Relaxed surfaces of TaSi2 (P6422)

Miller indices refer to the conventional cell with roughly a = 4.8 Å, c = 6.6 Å. A slab's termination, or an adsorbate's site, needn't be the most stable one. Unless it was free, the lattice is the bulk crystal's, which may come from another functional.

A (0001) slab with F added as an adsorbate (FSi36Ta18), relaxed in r2SCAN with the first 27 atoms held:
55
Lattice="0 8.2769 0 -7.168 4.1385 0 0 0 25.8291" pbc="T T F"
Si -2.399 2.688 6.098
Si -7.158 5.589 6.098
Si -2.379 5.589 6.098
Si -4.789 6.827 6.098
Si -0.01 6.827 6.098
Si -4.769 9.727 6.098
Ta -4.779 4.138 6.279
Ta 0 4.138 6.279
Ta -2.389 8.277 6.279
Ta -1.195 2.069 8.391
Si -3.511 3.491 8.362
Si -6.046 4.786 8.362
Si -1.267 4.786 8.362
Ta -3.584 6.208 8.391
Si -5.901 7.63 8.362
Si -1.122 7.63 8.362
Si -3.657 8.924 8.362
Ta -5.973 10.346 8.391
Ta -3.584 2.069 10.567
Si -6.022 3.487 10.568
Si -1.243 3.487 10.568
Si -3.536 4.789 10.568
Ta -5.973 6.208 10.567
Ta -1.195 6.208 10.567
Si -3.632 7.626 10.568
Si -5.925 8.928 10.568
Si -1.146 8.928 10.568
Si -2.398 2.827 12.759
Ta -4.782 4.141 12.768
Si -7.155 5.448 12.765
Si -2.38 5.449 12.76
Si -4.791 6.965 12.765
Si -0.006 6.966 12.761
Ta -7.164 8.272 12.768
Ta -2.389 8.276 12.768
Si -4.772 9.585 12.76
Ta -1.197 2.065 14.921
Ta -3.582 6.209 14.925
Ta -5.971 10.345 14.929
Si -3.521 3.496 14.96
Si -6.03 4.822 15.02
Si -1.257 4.778 14.96
Si -5.917 7.589 15.02
Si -1.112 7.634 14.964
Si -3.666 8.917 14.962
Ta -3.574 2.068 17.028
Ta -1.197 6.204 17.032
Si -1.259 3.452 17.2
Si -3.517 4.821 17.202
Si -3.47 7.581 17.196
Si -6 9.036 17.223
Si -1.289 8.979 17.197
Si -5.946 11.647 17.226
Ta -5.983 6.206 17.387
F -5.972 6.21 19.264
